Relaxed crystal structures

SrPd (Cmcm), relaxed in r2SCAN:
{"group": "Cmcm", "cell": {"a": 4.244, "b": 11.335, "c": 4.514}, "sites": [["Sr", "4c", 0, 0.139, 0.25], ["Pd", "4c", 0, 0.429, 0.25]]}

Sr2Sb (I4/mmm), relaxed in r2SCAN:
{"group": "I4/mmm", "cell": {"a": 5.045, "c": 17.802}, "sites": [["Sr", "4c", 0, 0.5, 0], ["Sr", "4e", 0, 0, 0.3221], ["Sb", "4e", 0, 0, 0.1347]]}

SrSb (P63/mmc), relaxed in r2SCAN:
{"group": "P6_3/mmc", "cell": {"a": 5.19, "c": 12.851}, "sites": [["Sr", "2a", 0, 0, 0], ["Sr", "2c", "1/3", "2/3", 0.25], ["Sb", "4f", "1/3", "2/3", 0.6349]]}

SrSb (P63/mmc), relaxed in r2SCAN:
{"group": "P6_3/mmc", "cell": {"a": 5.134, "c": 6.548}, "sites": [["Sr", "2c", "1/3", "2/3", 0.25], ["Sb", "2a", 0, 0, 0]]}

SrSb (P-6m2), relaxed in r2SCAN:
{"group": "P-6m2", "cell": {"a": 5.152, "c": 6.544}, "sites": [["Sr", "1c", "1/3", "2/3", 0], ["Sr", "1f", "2/3", "1/3", 0.5], ["Sb", "2g", 0, 0, 0.2312]]}

SrSb (R-3m), relaxed in r2SCAN:
{"group": "R-3m", "cell": {"a": 5.152, "c": 29.211}, "sites": [["Sr", "3b", 0, 0, 0.5], ["Sr", "6c", 0, 0, 0.2768], ["Sb", "3a", 0, 0, 0], ["Sb", "6c", 0, 0, 0.109]]}

SrGe (Cmcm), relaxed in r2SCAN:
{"group": "Cmcm", "cell": {"a": 4.829, "b": 11.385, "c": 4.191}, "sites": [["Sr", "4c", 0, 0.1364, 0.25], ["Ge", "4c", 0, 0.4297, 0.25]]}

SrAl4 (I4/mmm), relaxed in r2SCAN:
{"group": "I4/mmm", "cell": {"a": 4.455, "c": 11.207}, "sites": [["Sr", "2a", 0, 0, 0], ["Al", "4d", 0, 0.5, 0.25], ["Al", "4e", 0, 0, 0.3833]]}

SrSb (Pmmn), relaxed in r2SCAN:
{"group": "Pmmn", "origin": 2, "cell": {"a": 5.123, "b": 6.629, "c": 8.88}, "sites": [["Sr", "2a", 0.25, 0.25, 0.0697], ["Sr", "2b", 0.25, 0.75, 0.4043], ["Sb", "4e", 0.25, 0.5282, 0.7478]]}

Sr3Ga5 (P-62m), relaxed in r2SCAN:
{"group": "P-62m", "cell": {"a": 6.93, "c": 5.063}, "sites": [["Sr", "3g", 0.6477, 0, 0.5], ["Ga", "2c", "1/3", "2/3", 0], ["Ga", "3f", 0.2522, 0, 0]]}
